Relaxed structures from a DFT study of the reaction Si-C + H2O → Si-OH + H-C of one molecule with one Si-C bond in hydrogenated amorphous silicon carbide (SiC:H) with 42% H (modelled as Si40C44H60)

They can include metastable forms, forms that only their symmetry keeps from distorting, and reference structures, such as a clean host or a free molecule. Many lattices were held, and may come from another functional. Learned potentials proposed many of the starting structures, and made any amorphous part.

A cell of the film after the reaction (44 C, 62 H, 1 O and 40 Si atoms), relaxed in r2SCAN+rVV10:
147
Lattice="11.4474 0.0899 0.2457 0.0923 10.924 -0.1013 0.2457 -0.1011 11.2469" pbc="T T T"
C 1.935 2.393 0.136
Si 3.117 0.924 0.238
H 2.041 6.001 0.334
H 6.346 9.223 0.302
H 2.849 9.416 0.324
O 4.507 7.092 0.4
C 2.215 10.315 0.36
H 5.236 7.719 0.498
C 2.639 5.218 0.816
H 6.69 5.955 0.754
C 8.757 8.042 0.845
C 9.751 5.031 0.879
Si 10.578 8.66 0.885
H 5.403 0.441 0.959
C 10.611 1.985 0.964
H 7.42 2.75 1.018
H 10.805 5.312 1.012
H 11.418 7.502 1.305
Si 9.563 0.503 1.452
C 4.542 0.89 1.473
Si 0.742 2.404 1.641
H 2.017 4.787 1.607
Si 4.075 6.029 1.59
H 4.965 3.74 1.663
H 4.865 1.847 1.888
H 9.322 4.944 1.89
H 7.212 9.935 1.999
Si 1.263 10.335 1.964
C 10.846 10.094 2.071
H 6.27 4.752 2.247
H 4.303 0.23 2.315
H 7.268 1.032 2.302
H 0.626 3.719 2.317
C 5.183 4.632 2.257
H 1.986 8.034 2.32
H 5.461 8.196 2.496
Si 7.795 8.69 2.529
H 6.368 6.695 2.573
C 8.267 1.103 2.745
C 1.345 1.104 2.836
H 8.493 2.172 2.845
H 3.701 6.8 2.792
H 3.233 9.182 2.771
C 2.161 8.967 2.868
C 6.271 7.681 3.032
H 2.395 1.33 3.065
H 10.758 7.886 3.445
H 8.582 6.148 3.542
H 0.815 1.152 3.79
Si 10.487 9.307 3.755
H 3.174 4.91 3.943
H 1.967 8.776 3.921
H 4.39 1.927 4.013
H 7.822 3.507 3.99
Si 4.586 4.438 4.022
H 10.579 4.366 4.009
H 0.804 6.828 3.956
C 8.678 9.362 4.099
Si 8.276 0.402 4.503
H 10.55 1.501 4.51
C 8.721 6.243 4.629
H 5.065 9.918 4.56
C 4.548 2.707 4.764
Si 5.562 7.349 4.787
C 0.41 6.507 4.92
H 4.171 7.876 4.869
C 7.679 3.494 5.078
Si 10.432 5.421 5.062
H 0.929 9.979 5.065
C 5.551 5.543 5.204
C 9.823 1.357 5.315
H 1.192 5.93 5.42
Si 8.434 7.95 5.374
C 11.356 9.68 5.428
H 1.988 2.113 5.469
Si 7.388 5.258 5.525
C 6.755 0.709 5.727
Si 6.161 2.494 5.652
Si 5.867 9.985 5.82
H 2.586 5.14 5.903
C 6.67 8.203 6.039
Si 3.195 2.693 6.119
Si 9.2 3 6.056
H 8.184 9.948 6.233
Si 11.374 8.013 6.326
Si 10.4 10.941 6.45
C 3.073 4.483 6.62
C 10.273 4.533 6.718
Si 4.831 4.995 6.892
C 9.603 7.731 6.873
C 8.744 10.392 7.041
H 0.84 2.703 7.195
C 5.77 3.379 7.332
H 1.771 6.962 7.34
H 4.31 8.914 7.307
Si 7.548 0.913 7.442
C 7.651 5.666 7.408
C 4.853 9.863 7.367
H 4.112 10.645 7.484
C 8.492 2.52 7.64
H 2.567 4.58 7.58
C 1.039 7.745 7.572
Si 9.422 6.034 7.684
H 1.62 8.663 7.733
C 3.414 1.88 7.846
Si 6.607 7.257 7.771
H 2.954 0.898 7.952
Si 11.479 3.879 8.033
H 4.059 7.045 8.042
Si 7.33 3.95 8.131
C 4.96 6.423 8.123
Si 8.917 8.956 8.123
H 0.42 0.614 8.169
H 0.883 4.921 8.193
C 10.831 0.381 8.308
H 2.733 2.53 8.422
Si 5.1 2.245 8.683
Si 9.714 1.822 8.835
Si 5.925 9.956 8.911
H 2.173 10.112 8.892
C 6.47 0.823 9.001
C 7.309 8.591 9.033
H 4.964 6.047 9.157
Si 0.267 7.337 9.24
H 2.645 4.296 9.522
C 10.112 6.324 9.486
Si 10.237 10.061 9.568
C 10.894 3.005 9.677
H 10.617 5.366 9.707
H 1.273 6.521 9.976
H 3.969 0.727 10.137
H 5.047 9.654 10.069
Si 1.368 10.25 10.137
Si 7.992 1.162 10.22
Si 0.594 1.675 10.448
C 5.029 3.238 10.354
Si 6.846 4.002 10.381
H 6.768 6.457 10.38
C 11.49 9.028 10.436
Si 3.213 3.781 10.792
Si 7.936 9.011 10.902
C 7.301 5.714 10.98
C 8.961 10.637 10.952
H 5.23 2.446 11.094
C 8.008 2.766 11.224
Si 9.089 6.26 11.161
Si 9.882 3.248 11.327

A cell of the film with the gas or its products, at a minimum along the reaction's path (44 C, 62 H, 1 O and 40 Si atoms), relaxed in r2SCAN+rVV10:
147
Lattice="11.4474 0.0899 0.2457 0.0923 10.924 -0.1013 0.2457 -0.1011 11.2469" pbc="T T T"
C 1.982 2.386 0.204
Si 9.615 3.289 0.18
Si 3.119 0.871 0.273
H 6.332 9.322 0.377
H 2.875 9.381 0.387
C 2.22 10.263 0.431
C 3.431 5.32 0.504
H 5.456 0.477 0.966
C 9.533 4.955 1.026
Si 5.202 5.786 0.987
C 8.671 7.994 0.984
Si 10.528 8.577 1
C 10.645 1.964 1.077
H 7.395 2.65 1.065
H 10.539 5.348 1.229
H 4.925 7.21 1.248
H 11.34 7.399 1.417
C 4.561 0.842 1.487
H 2.941 5.312 1.491
Si 9.601 0.46 1.55
Si 0.805 2.393 1.722
H 5.395 3.586 1.813
H 4.807 1.801 1.946
H 9.075 4.762 2.009
Si 1.277 10.265 2.033
H 7.146 9.906 2.17
C 10.859 10.022 2.173
H 4.367 0.129 2.298
C 5.626 4.527 2.339
H 2.042 7.952 2.296
H 7.303 0.979 2.399
H 0.759 3.727 2.382
H 6.713 4.499 2.496
H 5.515 8.037 2.63
Si 7.777 8.669 2.667
C 8.305 1.053 2.837
H 6.515 6.622 2.812
C 1.388 1.047 2.894
H 8.529 2.122 2.938
C 2.188 8.856 2.904
H 3.266 9.071 2.85
H 2.446 1.265 3.103
C 6.332 7.618 3.22
H 8.663 6.102 3.641
H 10.793 7.82 3.55
H 3.392 5.04 3.751
H 0.889 1.112 3.865
H 1.946 8.605 3.935
Si 10.521 9.237 3.872
H 4.449 1.944 3.983
Si 4.749 4.458 3.995
H 7.921 3.458 4.065
H 10.638 4.297 4.138
H 0.843 6.769 4.09
C 8.713 9.309 4.208
H 3.047 10.486 4.44
Si 8.327 0.344 4.589
H 10.61 1.42 4.603
H 5.218 9.783 4.604
C 4.601 2.721 4.739
C 8.784 6.187 4.73
Si 5.616 7.297 4.929
H 4.205 7.791 5.003
C 7.744 3.433 5.147
C 0.456 6.441 5.054
Si 10.482 5.359 5.185
H 0.965 9.883 5.199
C 5.626 5.493 5.286
O 2.869 10.801 5.337
C 9.879 1.285 5.406
H 1.944 2.29 5.405
Si 8.477 7.883 5.485
C 11.39 9.587 5.545
Si 7.448 5.197 5.605
H 1.237 5.865 5.554
Si 6.195 2.445 5.675
C 6.792 0.652 5.79
H 2.74 5.128 5.801
Si 5.947 9.912 5.902
H 3.375 10.198 5.904
Si 3.207 2.686 6.065
Si 9.253 2.931 6.14
C 6.722 8.14 6.171
H 8.255 9.883 6.292
Si 11.395 7.932 6.464
Si 10.45 10.866 6.547
C 3.121 4.474 6.587
C 10.304 4.473 6.838
Si 4.871 4.923 6.936
C 9.622 7.654 6.995
C 8.787 10.321 7.122
H 0.895 2.673 7.334
C 5.803 3.299 7.357
H 4.339 8.83 7.38
C 4.882 9.781 7.425
Si 7.591 0.836 7.5
H 2.516 4.609 7.483
C 7.666 5.586 7.486
H 1.719 6.809 7.527
H 4.162 10.571 7.619
C 8.526 2.442 7.71
H 2.924 0.853 7.831
C 3.435 1.815 7.773
Si 9.419 5.959 7.808
C 1.002 7.608 7.751
Si 6.64 7.179 7.871
H 1.604 8.505 7.953
H 4.075 6.97 8.052
Si 11.502 3.832 8.159
Si 7.357 3.861 8.174
C 4.974 6.353 8.176
Si 8.936 8.894 8.223
H 0.455 0.554 8.268
H 0.886 4.881 8.349
C 10.867 0.319 8.408
H 2.794 2.472 8.386
Si 5.127 2.111 8.645
Si 9.74 1.755 8.919
C 6.502 0.715 9.032
Si 5.958 9.863 8.975
H 2.129 10.035 8.975
C 7.333 8.515 9.141
H 4.919 5.954 9.198
H 2.73 4.154 9.501
C 9.967 6.238 9.659
Si 11.625 7.309 9.656
Si 10.249 10.001 9.668
C 10.892 2.953 9.785
H 10.459 5.281 9.904
H 3.911 0.63 10.149
H 5.036 9.576 10.103
H 6.661 6.285 10.237
H 1.141 6.374 10.178
Si 1.346 10.18 10.233
Si 8.011 1.078 10.278
C 5.083 3.013 10.313
Si 6.835 3.862 10.397
Si 0.61 1.646 10.547
C 11.468 8.944 10.564
Si 3.362 3.679 10.759
H 5.279 2.205 11.029
Si 7.914 8.993 11.022
C 8.995 10.587 11.048
C 6.96 5.625 11.064
H 3.222 6.064 11.216
C 8.006 2.674 11.281
Si 8.819 6.187 11.345

A cell of the film with the gas or its products, at a minimum along the reaction's path (44 C, 62 H, 1 O and 40 Si atoms), relaxed in r2SCAN+rVV10:
147
Lattice="11.4474 0.0899 0.2457 0.0923 10.924 -0.1013 0.2457 -0.1011 11.2469" pbc="T T T"
C 1.951 2.495 0.131
Si 3.08 0.975 0.21
H 6.335 9.409 0.338
C 3.441 5.393 0.442
H 2.848 9.492 0.377
C 2.186 10.37 0.406
H 5.4 0.499 0.868
Si 5.229 5.851 0.887
C 8.653 8.088 0.949
C 10.619 2.069 1.016
H 7.385 2.748 0.987
C 9.552 5.053 0.978
Si 10.511 8.679 0.971
H 10.57 5.431 1.144
H 4.97 7.272 1.182
C 4.542 0.939 1.391
H 2.971 5.353 1.437
H 11.334 7.51 1.389
Si 9.58 0.567 1.507
Si 0.776 2.521 1.647
H 5.576 3.642 1.621
H 4.843 1.912 1.778
H 9.128 4.868 1.978
Si 1.249 10.389 2.015
H 7.118 10.001 2.13
C 10.828 10.127 2.145
H 4.329 0.287 2.245
C 5.738 4.569 2.191
H 7.276 1.075 2.346
H 0.721 3.863 2.291
H 2.135 8.117 2.318
H 6.821 4.616 2.361
H 5.457 8.164 2.603
Si 7.738 8.76 2.63
C 1.348 1.192 2.832
C 8.274 1.153 2.791
H 6.437 6.735 2.763
H 8.489 2.223 2.902
C 2.2 9.036 2.918
H 3.254 9.343 2.907
H 2.41 1.382 3.04
C 6.271 7.726 3.186
H 3.435 4.91 3.427
H 10.757 7.911 3.514
H 8.567 6.201 3.615
H 4.855 1.849 3.728
H 0.839 1.277 3.796
Si 4.79 4.406 3.78
Si 10.482 9.328 3.835
H 1.953 8.781 3.946
H 7.892 3.604 4.025
H 10.563 4.399 4.118
H 0.801 6.859 4.061
C 8.669 9.396 4.177
Si 8.297 0.432 4.542
H 10.563 1.558 4.542
C 4.733 2.616 4.497
H 5.027 9.94 4.62
C 8.689 6.285 4.705
Si 5.511 7.356 4.873
H 4.112 7.864 4.936
H 2.481 4.41 5.006
C 0.41 6.527 5.023
C 7.717 3.547 5.106
C 5.506 5.513 5.139
H 0.951 9.943 5.136
H 2.445 1.124 5.248
Si 10.405 5.473 5.156
C 9.847 1.405 5.354
H 1.198 5.963 5.533
Si 8.388 7.98 5.461
C 11.365 9.686 5.506
Si 6.217 2.496 5.592
Si 7.329 5.298 5.577
C 6.773 0.717 5.747
Si 3.325 2.196 5.78
C 2.832 3.939 5.923
Si 5.847 10.017 5.866
Si 9.209 3.052 6.099
C 6.603 8.216 6.15
H 8.238 9.984 6.251
Si 11.34 8.02 6.425
Si 4.462 4.729 6.507
Si 10.347 0.066 6.591
H 2.154 4.2 6.73
C 10.211 4.604 6.815
C 9.555 7.754 6.949
C 8.786 10.438 7.064
H 0.727 2.704 7.197
C 5.659 3.387 7.233
O 3.639 5.895 7.314
H 4.309 8.954 7.329
Si 7.573 0.932 7.444
C 4.85 9.899 7.423
C 7.507 5.73 7.467
H 1.666 6.926 7.49
H 4.088 6.707 7.562
H 4.102 10.664 7.575
C 3.48 1.776 7.677
C 8.446 2.569 7.652
C 0.938 7.715 7.71
Si 9.307 6.072 7.777
H 1.529 8.621 7.901
H 2.869 0.912 7.953
Si 6.588 7.386 7.955
H 2.892 2.635 8.054
Si 11.453 3.924 8.084
Si 7.211 3.98 8.083
H 0.434 0.718 8.206
H 0.971 4.901 8.186
Si 8.961 9.033 8.176
C 10.854 0.456 8.347
Si 5.104 2.173 8.58
Si 9.697 1.879 8.85
H 4.097 7.676 8.872
Si 5.96 10.015 8.946
H 2.109 10.111 8.945
C 6.502 0.838 8.975
C 5.027 7.145 9.105
C 7.392 8.705 9.108
H 4.764 6.102 9.286
H 2.726 4.243 9.402
C 9.917 6.34 9.61
Si 11.579 7.407 9.609
Si 10.262 10.129 9.624
C 10.863 3.064 9.722
H 10.415 5.376 9.824
H 3.847 0.717 10.08
H 6.76 6.319 10.134
H 1.085 6.451 10.121
H 5.338 7.59 10.052
H 5.096 9.776 10.122
Si 8.004 1.174 10.219
C 5.053 3.086 10.241
Si 1.325 10.264 10.202
Si 6.809 3.932 10.321
Si 0.582 1.744 10.484
C 11.446 9.037 10.533
Si 3.339 3.772 10.671
H 5.243 2.279 10.957
C 6.996 5.685 10.99
Si 7.922 9.107 10.981
C 8.994 10.697 11.003
C 7.996 2.768 11.204
H 3.225 6.155 11.191
Si 8.822 6.274 11.308
Si 9.844 3.292 11.366

A cell of the film after the reaction (44 C, 62 H, 1 O and 40 Si atoms), relaxed in r2SCAN+rVV10:
147
Lattice="11.4474 0.0899 0.2457 0.0923 10.924 -0.1013 0.2457 -0.1011 11.2469" pbc="T T T"
C 1.958 2.513 0.136
Si 3.087 0.989 0.22
H 6.345 9.426 0.36
H 2.856 9.509 0.387
C 2.192 10.386 0.418
C 3.452 5.403 0.473
H 5.409 0.525 0.881
Si 5.244 5.861 0.913
C 10.627 2.081 1.028
H 7.395 2.759 1.003
C 9.563 5.064 0.993
C 8.659 8.1 0.968
Si 10.516 8.689 0.986
H 10.582 5.44 1.158
H 4.982 7.278 1.214
C 4.546 0.956 1.404
H 11.342 7.521 1.402
Si 9.586 0.578 1.52
H 2.987 5.348 1.47
H 5.587 3.646 1.641
Si 0.782 2.537 1.656
H 4.839 1.928 1.801
H 9.141 4.878 1.993
Si 1.255 10.403 2.027
C 5.744 4.572 2.214
H 7.115 10.007 2.153
C 10.834 10.138 2.159
H 4.334 0.296 2.253
H 0.729 3.879 2.299
H 2.158 8.137 2.32
H 7.282 1.083 2.357
H 6.825 4.62 2.391
H 5.457 8.169 2.634
Si 7.737 8.767 2.651
C 1.355 1.207 2.84
C 8.279 1.161 2.805
H 6.437 6.74 2.796
H 8.493 2.231 2.918
C 2.206 9.05 2.93
H 3.259 9.365 2.939
H 2.416 1.395 3.053
C 6.273 7.733 3.217
H 3.433 4.913 3.449
H 10.76 7.921 3.524
H 8.564 6.213 3.633
H 0.842 1.296 3.802
H 4.829 1.856 3.754
Si 4.791 4.413 3.799
Si 10.483 9.337 3.847
H 7.894 3.614 4.039
H 1.947 8.781 3.951
H 10.563 4.412 4.131
H 0.801 6.869 4.074
C 8.672 9.403 4.195
C 4.725 2.626 4.523
Si 8.299 0.437 4.556
H 10.565 1.565 4.551
H 5.019 9.95 4.649
C 8.688 6.296 4.721
Si 5.503 7.365 4.907
H 4.105 7.869 4.947
C 0.407 6.539 5.035
C 7.718 3.555 5.119
H 2.501 4.463 5.064
H 0.955 9.948 5.148
C 5.508 5.519 5.156
Si 10.402 5.485 5.169
H 2.408 1.182 5.276
C 9.85 1.414 5.366
H 1.194 5.972 5.545
Si 8.382 7.99 5.483
C 11.367 9.696 5.516
Si 6.221 2.496 5.605
Si 7.332 5.307 5.595
C 6.775 0.72 5.762
Si 3.317 2.228 5.81
Si 5.843 10.021 5.894
C 2.853 3.981 5.974
Si 9.211 3.059 6.11
C 6.6 8.221 6.179
H 8.242 9.994 6.267
Si 11.335 8.034 6.435
Si 4.51 4.729 6.534
Si 10.351 0.076 6.603
H 2.168 4.229 6.781
C 10.211 4.616 6.828
C 9.556 7.765 6.965
C 8.792 10.447 7.079
H 0.74 2.727 7.211
C 5.677 3.38 7.249
O 3.88 5.985 7.375
H 4.337 8.933 7.365
Si 7.578 0.94 7.458
C 7.505 5.738 7.487
H 1.683 6.975 7.465
C 4.852 9.895 7.454
H 4.088 10.644 7.611
C 3.483 1.785 7.7
C 8.456 2.575 7.665
C 0.941 7.739 7.717
Si 9.303 6.086 7.794
H 1.521 8.652 7.909
H 2.881 0.913 7.968
Si 6.558 7.389 7.994
H 2.887 2.632 8.09
Si 11.446 3.935 8.095
Si 7.223 3.986 8.099
H 3.288 5.76 8.107
H 0.443 0.728 8.216
H 0.958 4.921 8.202
Si 8.961 9.043 8.193
C 10.862 0.466 8.359
Si 5.114 2.176 8.598
H 4.118 7.644 8.839
Si 9.704 1.886 8.863
C 6.511 0.848 8.992
Si 5.967 10.023 8.97
H 2.114 10.124 8.957
C 7.402 8.718 9.13
C 5.043 7.183 9.178
H 2.753 4.282 9.42
H 4.837 6.134 9.386
C 9.925 6.351 9.624
Si 11.584 7.42 9.618
Si 10.269 10.138 9.636
C 10.868 3.076 9.734
H 10.421 5.386 9.838
H 3.855 0.732 10.091
H 1.1 6.461 10.12
H 5.318 7.663 10.121
Si 8.012 1.184 10.234
H 6.761 6.34 10.169
H 5.112 9.81 10.155
Si 1.331 10.275 10.213
C 5.062 3.101 10.255
Si 6.82 3.946 10.337
Si 0.587 1.755 10.493
C 11.455 9.046 10.546
Si 3.358 3.787 10.698
H 5.249 2.295 10.974
C 7.008 5.696 11.013
Si 7.927 9.118 10.996
C 9.004 10.708 11.018
C 8.004 2.779 11.22
H 3.234 6.17 11.236
Si 8.83 6.286 11.328
Si 9.85 3.304 11.38

A cell of the film with the gas or its products, at a minimum along the reaction's path (44 C, 62 H, 1 O and 40 Si atoms), relaxed in r2SCAN+rVV10:
147
Lattice="11.5108 0.0147 0.3365 0.017 11.3964 0.351 0.337 0.3487 11.2962" pbc="T T T"
H 0.619 6.406 0.239
C 2.813 0.722 0.251
H 7.353 1.165 0.33
Si 1.045 1.396 0.406
H 6.569 7.983 0.494
C 4.202 3.623 0.599
H 8.877 6.118 0.576
H 3.288 4.185 0.818
C 7.96 0.419 0.89
Si 10.291 8.006 0.932
C 11.08 0.256 0.976
H 5.295 10.089 1.068
Si 9.536 1.409 1.202
H 6.874 5.298 1.38
H 4.705 3.387 1.541
C 9.382 6.498 1.474
H 10.134 5.738 1.738
Si 1.625 8.857 1.666
C 0.98 2.458 1.961
H 1.714 3.276 1.992
C 5.195 10.448 2.1
H 1.863 5.646 2.169
H 4.655 6.63 2.234
Si 3.515 11.368 2.216
Si 6.671 0.092 2.258
H 6.65 8.394 2.342
H 11.504 2.933 2.429
C 7.112 5.128 2.439
C 11.177 8.839 2.405
H 6.156 1.484 2.472
H 7.702 4.201 2.469
H 9.569 1.917 2.606
Si 2.262 6.989 2.669
H 8.236 8.929 2.751
Si 10.966 10.618 2.838
Si 8.236 6.576 2.906
C 2.707 9.807 2.89
H 3.709 2.202 3.043
H 6.172 4.943 2.953
C 4.132 7.138 3.059
C 7.426 8.258 3.101
C 3.29 1.208 3.241
Si 4.375 9.053 3.169
H 9.586 10.79 3.342
Si 1.438 1.409 3.511
H 11.345 4.895 3.781
C 0.587 11.106 3.987
H 3.781 0.81 4.136
H 4.062 4.752 4.225
C 1.184 7.662 4.152
Si 10.825 8.026 4.176
H 1.835 5.006 4.261
C 7.242 10.95 4.334
C 9.33 6.58 4.427
Si 1.754 9.629 4.459
H 8.279 11.258 4.473
H 0.559 3.355 4.605
H 6.624 0.175 4.666
H 8.488 3.646 4.729
Si 4.469 6.14 4.65
Si 6.878 9.14 4.694
H 6.423 4.736 4.87
Si 10.403 5.176 4.906
C 5.028 9.187 4.909
H 9.737 0.366 5.05
C 1.169 2.549 5.023
H 9.951 2.695 4.985
H 2.157 3.011 5.172
H 4.537 3.253 5.221
Si 1.547 6.142 5.163
C 9.433 3.61 5.288
C 6.225 5.711 5.329
H 4.763 8.219 5.366
C 10.546 9.097 5.744
Si 10.961 10.975 5.734
H 4.481 0.255 5.765
Si 7.928 6.514 5.779
H 4.802 1.933 5.983
C 3.151 6.537 6.029
O 4.802 2.899 6.085
C 7.521 8.255 6.247
H 5.915 5.418 6.346
Si 4.353 10.178 6.327
C 11.437 5.86 6.37
C 2.474 9.748 6.361
H 8.221 11.412 6.496
Si 0.545 2.072 6.745
H 3.387 5.794 6.81
Si 9.029 9.085 6.87
C 11.503 0.283 7.031
Si 11.35 7.72 6.959
Si 2.28 7.972 6.978
Si 9.12 3.709 7.12
C 8.38 5.465 7.355
C 8.433 10.833 7.398
H 5.349 7.077 7.486
H 8.084 2.75 7.598
H 1.675 4.542 7.681
H 7.37 5.17 7.698
Si 6.34 8.156 7.705
C 5.452 9.789 7.837
Si 1.493 10.726 7.824
H 3.757 0.366 7.886
H 6.338 0.981 7.904
Si 11.731 4.866 7.915
C 10.757 3.279 7.977
C 9.963 8.01 8.2
C 2.811 0.268 8.437
H 4.347 3.197 8.429
Si 6.843 10.975 8.395
Si 9.938 11.332 8.386
Si 2.136 2.026 8.546
Si 8.83 6.649 8.743
H 4.816 9.763 8.733
C 2.684 7.723 8.785
H 2.527 6.65 8.973
H 3.752 7.904 8.96
H 11.462 5.713 9.102
C 3.538 3.11 9.166
C 7.282 7.582 9.256
H 3.153 4.123 9.352
Si 10.378 9.365 9.41
C 0.613 9.993 9.375
C 9.89 0.817 9.643
Si 10.638 2.542 9.736
H 6.595 6.861 9.732
C 0.87 1.963 9.889
H 9.31 5.88 9.926
Si 1.657 8.634 10.061
C 7.203 10.587 10.171
H 4.758 10.925 10.414
H 11.453 6.924 10.455
H 5.569 1.849 10.569
Si 7.667 8.829 10.611
Si 3.315 11.134 10.563
H 6.348 10.96 10.736
Si 11.555 11.637 10.74
Si 4.23 2.47 10.816
C 0.471 7.495 10.883
Si 8.754 11.157 11.019
C 9.462 9.334 11.073
H 8.855 3.6 11.187
C 9.894 3.258 11.3
H 5.202 4.64 11.329
C 2.731 9.499 11.274
H 3.664 8.928 11.444
H 10.477 4.094 11.706

A cell of the film after the reaction (44 C, 62 H, 1 O and 40 Si atoms), relaxed in r2SCAN+rVV10:
147
Lattice="11.5108 0.0147 0.3365 0.017 11.3964 0.351 0.337 0.3487 11.2962" pbc="T T T"
C 2.921 0.787 0.209
C 3.582 3.974 0.259
H 0.716 6.436 0.34
H 7.446 1.103 0.441
Si 1.15 1.381 0.48
H 10.203 3.74 0.507
H 8.953 6.102 0.648
H 6.639 7.97 0.598
C 11.18 0.253 1.033
C 8.097 0.36 0.957
Si 10.355 7.995 1.008
H 5.508 10.021 1.162
Si 9.63 1.391 1.275
H 3.804 4.048 1.325
H 6.946 5.232 1.429
C 9.44 6.488 1.554
Si 1.716 8.995 1.73
Si 3.729 0.126 1.818
H 10.192 5.732 1.832
H 4.958 2.214 1.949
C 1.129 2.351 2.12
C 5.343 10.467 2.148
H 1.803 3.214 2.168
H 1.89 5.788 2.18
H 0.124 2.784 2.251
H 4.671 6.742 2.281
C 7.157 5.08 2.498
H 6.58 8.263 2.46
C 11.223 8.853 2.466
H 6.617 1.445 2.647
C 4.255 1.745 2.645
H 7.734 4.147 2.561
H 9.662 1.881 2.687
Si 2.301 7.106 2.732
Si 6.896 11.418 2.709
H 3.46 2.464 2.818
H 8.158 8.885 2.766
Si 10.974 10.612 2.885
H 6.201 4.917 2.991
Si 8.266 6.542 2.969
C 2.793 10.012 2.957
C 4.162 7.234 3.126
C 7.401 8.188 3.175
Si 4.43 9.157 3.245
H 9.58 10.8 3.317
H 4.807 1.593 3.574
Si 1.27 1.36 3.788
H 11.298 4.862 3.831
C 0.516 11.07 4.064
H 4.075 4.8 4.234
C 1.231 7.731 4.219
Si 10.861 8.047 4.24
H 1.823 5.066 4.257
C 7.364 10.841 4.434
O 2.687 0.876 4.524
C 9.342 6.586 4.499
Si 1.82 9.724 4.533
H 8.404 11.106 4.612
Si 4.483 6.173 4.688
Si 6.9 9.076 4.787
H 3.255 1.546 4.921
H 8.353 3.799 4.898
H 6.401 4.73 4.922
H 9.722 2.704 4.996
H 11.571 3.313 5.007
Si 10.387 5.174 4.975
C 5.058 9.219 4.994
H 9.721 0.35 5.143
C 0.829 2.651 5.069
H 1.742 3.267 5.057
H 6.763 11.497 5.083
Si 1.563 6.179 5.201
C 9.33 3.651 5.376
C 6.229 5.705 5.39
H 4.726 8.257 5.418
C 10.53 9.068 5.825
Si 10.925 10.928 5.823
H 4.605 0.287 5.883
Si 7.94 6.496 5.858
C 3.166 6.541 6.079
C 7.523 8.216 6.349
H 5.906 5.433 6.409
C 11.456 5.858 6.415
C 2.511 9.75 6.432
Si 4.397 10.221 6.41
H 8.224 11.381 6.596
Si 0.467 2.08 6.814
H 3.4 5.791 6.85
Si 11.364 7.713 7.026
Si 2.305 7.978 7.039
Si 9.03 9.053 6.961
C 11.506 0.267 7.089
Si 9.097 3.714 7.223
C 8.379 5.467 7.449
C 8.448 10.805 7.496
H 5.362 7.042 7.609
H 8.065 2.752 7.709
H 1.674 4.519 7.748
H 7.365 5.196 7.797
Si 6.349 8.131 7.807
H 3.751 0.392 7.87
C 5.473 9.769 7.931
Si 1.515 10.72 7.863
H 6.364 0.955 8.015
Si 11.737 4.867 7.969
C 10.734 3.293 8.074
H 4.487 2.721 8.255
C 9.99 7.995 8.283
C 2.822 0.279 8.446
Si 2.138 2.026 8.541
Si 6.865 10.946 8.498
Si 9.963 11.313 8.466
Si 8.853 6.642 8.835
C 2.717 7.721 8.849
H 4.828 9.739 8.819
C 3.683 3.011 8.946
H 3.556 4.098 8.877
H 2.539 6.652 9.044
H 3.789 7.88 9.008
H 11.483 5.731 9.148
C 7.309 7.574 9.357
C 0.66 9.993 9.433
Si 10.426 9.348 9.486
C 9.953 0.815 9.712
Si 10.671 2.553 9.826
H 6.633 6.853 9.846
C 0.931 2.003 9.954
H 9.338 5.861 10.008
Si 1.723 8.657 10.135
C 7.261 10.577 10.27
H 4.835 10.998 10.381
H 11.563 6.916 10.541
Si 3.391 11.185 10.555
Si 4.18 2.642 10.748
Si 7.718 8.817 10.706
H 5.638 2.301 10.804
Si 11.626 11.648 10.794
H 6.43 10.97 10.856
H 4.574 5.027 11.024
C 0.555 7.506 10.974
C 9.523 9.308 11.146
Si 8.841 11.128 11.081
H 8.909 3.59 11.316
C 2.809 9.565 11.315
C 9.952 3.253 11.403
H 2.889 4.667 11.392
H 3.742 8.997 11.501
